Relaxed crystal structures

Mn3IrGe (P213), relaxed in r2SCAN:
{"group": "P2_13", "cell": {"a": 6.645}, "sites": [["Mn", "12b", 0.0472, 0.1313, 0.7937], ["Ir", "4a", 0.5643, 0.5643, 0.5643], ["Ge", "4a", 0.1891, 0.1891, 0.1891]]}

YMnIr (P1), relaxed in r2SCAN:
{"group": "P1", "cell": {"a": 5.236, "b": 5.495, "c": 7.559, "alpha": 91.32, "beta": 87.62, "gamma": 90.05}, "sites": [["Y", "1a", 0, 0.25, 0.627], ["Y", "1a", -0.0038, 0.7402, 0.3908], ["Y", "1a", 0.4911, 0.7398, 0.1522], ["Y", "1a", 0.4897, 0.2548, 0.8878], ["Mn", "1a", -0.0039, -0.0008, 0.0156], ["Mn", "1a", 0.7411, 0.2439, 0.2643], ["Mn", "1a", 0.7368, 0.7469, 0.764], ["Mn", "1a", 0.2417, 0.7527, 0.7623], ["Ir", "1a", 0.2466, 0.2366, 0.2585], ["Ir", "1a", -0.0199, 0.5032, 0.0104], ["Ir", "1a", 0.5028, 0.4934, 0.5196], ["Ir", "1a", 0.503, -0.0044, 0.5182]]}
